Relaxed structures: R-3m RbLaS2(0001) on I41/a CaWO4(112)

6 cells of RbLaS2(0001) on 2 of CaWO4(112), with [1-100] along [1-10]; the film is strained by +4.5% and −0.7% in the plane and −1.5% along its normal. The learned potential PET-MAD placed the film on the substrate, for up to three pairs of terminations. DFT then relaxed up to 6 Å on each side of the interface, with the rest of the substrate held and the rest of the film rigid, and the same atoms of each slab alone.

The interface (24 Ca, 18 La, 96 O, 18 Rb, 36 S and 24 W atoms), relaxed in r2SCAN+rVV10:
216
Lattice="0 7.3846 0 -13.464 0 0 0 0 56" pbc="T T F"
O -13.268 5.688 6.538
O -6.536 5.688 6.538
O -9.557 5.942 7.461
O -2.825 5.942 7.461
O -11.752 0.399 7.669
O -5.02 0.399 7.669
O -9.149 1.527 7.847
O -2.417 1.527 7.847
W -10.117 0.044 8.242
W -3.385 0.044 8.242
W -13.462 5.483 8.224
W -6.73 5.483 8.224
Ca -6.837 1.698 8.411
Ca -0.105 1.698 8.411
Ca -9.975 3.776 8.369
Ca -3.243 3.776 8.369
O -7.674 3.942 8.416
O -0.942 3.942 8.416
O -11.854 5.08 8.934
O -5.122 5.08 8.934
O -7.436 6.965 9.03
O -0.704 6.965 9.03
O -11.46 2.258 9.604
O -4.728 2.258 9.604
O -10.133 7.13 10.03
O -3.401 7.13 10.03
O -7.493 2.203 10.584
O -0.76 2.203 10.584
O -9.673 4.058 10.672
O -2.941 4.058 10.672
O -7.091 5.136 11.107
O -0.359 5.136 11.107
W -11.451 1.849 11.346
W -4.719 1.849 11.346
Ca -11.461 5.554 11.33
Ca -4.729 5.554 11.33
Ca -8.114 7.351 11.347
Ca -1.382 7.351 11.347
W -8.081 3.684 11.392
W -1.349 3.684 11.392
O -12.452 0.387 11.591
O -5.72 0.387 11.591
O -9.841 1.552 12.063
O -3.108 1.552 12.063
O -12.102 3.298 12.167
O -5.37 3.298 12.167
O -9.43 5.851 12.704
O -2.697 5.851 12.704
O -8.112 3.38 13.146
O -1.38 3.38 13.146
O -12.161 5.915 13.672
O -5.429 5.915 13.672
O -7.699 0.312 13.777
O -0.967 0.312 13.777
O -11.818 1.469 14.193
O -5.086 1.469 14.193
W -12.807 0 14.469
W -6.075 0 14.469
Ca -9.441 1.846 14.469
Ca -2.709 1.846 14.469
Ca -12.807 3.692 14.469
Ca -6.075 3.692 14.469
W -9.441 5.538 14.469
W -2.709 5.538 14.469
O -10.43 4.069 14.744
O -3.698 4.069 14.744
O -7.818 5.226 15.161
O -1.086 5.226 15.161
O -10.088 7.008 15.266
O -3.356 7.008 15.266
O -7.404 2.158 15.791
O -0.672 2.158 15.791
O -12.819 7.072 16.234
O -6.087 7.072 16.234
O -10.136 2.223 16.759
O -3.404 2.223 16.759
O -12.406 4.004 16.864
O -5.674 4.004 16.864
O -9.793 5.162 17.281
O -3.061 5.162 17.281
Ca -10.782 0 17.556
Ca -4.05 0 17.556
W -7.416 1.846 17.556
W -0.684 1.846 17.556
W -10.782 3.692 17.556
W -4.05 3.692 17.556
Ca -7.416 5.538 17.556
Ca -0.684 5.538 17.556
O -8.405 0.377 17.832
O -1.673 0.377 17.832
O -12.525 1.534 18.248
O -5.793 1.534 18.248
O -8.063 3.315 18.354
O -1.331 3.315 18.354
O -12.111 5.851 18.879
O -5.379 5.851 18.879
O -10.794 3.38 19.321
O -4.062 3.38 19.321
O -8.113 5.929 19.868
O -1.351 5.931 19.873
O -10.386 0.292 19.972
O -3.636 0.294 19.958
O -7.785 1.468 20.417
O -1.032 1.462 20.424
Ca -5.372 1.878 20.639
W -12.144 5.551 20.639
W -5.401 5.557 20.639
Ca -12.108 1.876 20.671
Ca -8.773 3.686 20.653
Ca -2.022 3.686 20.67
W -8.77 7.381 20.68
W -2.026 7.38 20.681
O -6.387 4.09 20.944
O -13.121 4.087 20.957
O -3.784 5.212 21.339
O -10.544 5.194 21.363
O -6.008 7.062 21.405
O -12.734 7.033 21.463
O -10.082 2.115 22.007
O -3.334 2.12 21.978
O -8.766 7.006 22.44
O -2.025 7.004 22.44
O -12.786 2.251 23.014
O -6.029 2.25 22.955
O -8.37 4.157 23.013
O -1.629 4.147 23.109
O -5.762 5.3 23.445
Ca -13.375 0.125 23.641
Ca -6.638 0.144 23.592
O -12.528 5.261 23.638
W -6.732 3.78 23.656
Ca -10.226 5.453 23.668
Ca -3.484 5.477 23.653
W -10.057 1.787 23.782
W -3.353 1.798 23.755
W -0.024 3.731 23.809
O -11.043 0.325 24.187
O -4.335 0.331 24.154
O -8.418 1.47 24.374
O -1.731 1.456 24.377
O -10.637 3.245 24.613
O -3.919 3.264 24.58
O -6.911 3.675 25.355
O -0.224 3.511 25.505
Rb -11.76 2.623 27.636
Rb -2.678 2.651 27.574
Rb -7.296 2.471 27.75
S -9.539 1.375 29.643
S -4.978 1.382 29.596
S -0.523 1.393 29.601
S -11.745 5.031 29.685
S -7.271 5.009 29.686
S -2.762 5.016 29.667
La -11.758 0.135 31.097
La -7.255 0.12 31.097
La -2.766 0.138 31.069
La -5.004 3.859 31.133
La -9.512 3.864 31.162
La -0.529 3.867 31.151
S -11.756 2.621 32.639
S -7.251 2.611 32.619
S -2.771 2.616 32.623
S -9.498 6.358 32.623
S -5.012 6.355 32.603
S -0.536 6.358 32.617
Rb -9.504 1.45 34.866
Rb -5.016 1.45 34.866
Rb -0.528 1.45 34.866
Rb -11.748 5.142 34.866
Rb -7.26 5.142 34.866
Rb -2.772 5.142 34.866
S -11.747 0.207 37.121
S -7.259 0.207 37.121
S -2.771 0.207 37.121
S -9.503 3.899 37.121
S -5.015 3.899 37.121
S -0.527 3.899 37.121
La -11.747 2.681 38.614
La -7.259 2.681 38.614
La -2.771 2.681 38.614
La -9.503 6.373 38.614
La -5.015 6.373 38.614
La -0.527 6.373 38.614
S -9.503 1.462 40.109
S -5.015 1.462 40.109
S -0.527 1.462 40.109
S -11.747 5.155 40.109
S -7.259 5.155 40.109
S -2.771 5.155 40.109
Rb -11.748 0.219 42.362
Rb -7.26 0.219 42.362
Rb -2.772 0.219 42.362
Rb -9.504 3.912 42.362
Rb -5.016 3.912 42.362
Rb -0.528 3.912 42.362
S -11.75 2.735 44.572
S -7.262 2.735 44.572
S -2.774 2.735 44.572
S -9.506 6.368 44.583
S -5.018 6.368 44.583
S -0.53 6.368 44.583
La -9.511 1.475 46.035
La -5.023 1.475 46.035
La -0.535 1.475 46.035
La -11.753 5.208 46.105
La -7.265 5.208 46.105
La -2.777 5.208 46.105
S -11.751 0.314 47.519
S -7.263 0.314 47.519
S -2.775 0.314 47.519
S -9.506 3.937 47.587
S -5.018 3.937 47.587
S -0.53 3.937 47.587
Rb -11.751 2.754 49.508
Rb -7.263 2.754 49.508
Rb -2.775 2.754 49.508

The strained slab of R-3m RbLaS2(0001) alone (18 La, 18 Rb and 36 S atoms), relaxed in r2SCAN+rVV10:
72
Lattice="0 7.3846 0 -13.464 0 0 0 0 35.84" pbc="T T F"
Rb -11.757 2.584 7.024
Rb -7.269 2.585 7.025
Rb -2.779 2.583 7.024
S -9.513 1.385 8.906
S -5.024 1.385 8.905
S -0.536 1.385 8.906
S -11.757 5.003 9.004
S -7.269 5.003 9.004
S -2.781 5.003 9.003
La -11.757 0.116 10.402
La -7.269 0.116 10.402
La -2.781 0.116 10.402
La -9.512 3.853 10.481
La -5.024 3.854 10.48
La -0.536 3.853 10.481
S -11.757 2.593 11.938
S -7.269 2.594 11.938
S -2.781 2.593 11.938
S -9.512 6.355 11.919
S -5.024 6.355 11.919
S -0.537 6.355 11.919
Rb -9.513 1.433 14.174
Rb -5.025 1.433 14.174
Rb -0.537 1.433 14.174
Rb -11.757 5.125 14.174
Rb -7.269 5.125 14.174
Rb -2.781 5.125 14.174
S -11.756 0.19 16.428
S -7.268 0.19 16.428
S -2.78 0.19 16.428
S -9.512 3.882 16.428
S -5.024 3.882 16.428
S -0.536 3.882 16.428
La -11.756 2.664 17.921
La -7.268 2.664 17.921
La -2.78 2.664 17.921
La -9.512 6.357 17.921
La -5.024 6.357 17.921
La -0.536 6.357 17.921
S -9.512 1.446 19.416
S -5.024 1.446 19.416
S -0.536 1.446 19.416
S -11.756 5.138 19.416
S -7.268 5.138 19.416
S -2.78 5.138 19.416
Rb -11.757 0.203 21.67
Rb -7.269 0.203 21.67
Rb -2.781 0.203 21.67
Rb -9.513 3.895 21.67
Rb -5.025 3.895 21.67
Rb -0.537 3.895 21.67
S -11.759 2.718 23.88
S -7.271 2.718 23.88
S -2.783 2.718 23.88
S -9.515 6.351 23.891
S -5.027 6.351 23.891
S -0.539 6.351 23.891
La -9.519 1.459 25.343
La -5.031 1.459 25.343
La -0.543 1.459 25.343
La -11.762 5.192 25.413
La -7.274 5.192 25.413
La -2.786 5.192 25.413
S -11.76 0.297 26.827
S -7.272 0.297 26.827
S -2.784 0.297 26.827
S -9.515 3.92 26.895
S -5.027 3.92 26.895
S -0.539 3.92 26.895
Rb -11.76 2.737 28.816
Rb -7.272 2.737 28.816
Rb -2.784 2.737 28.816
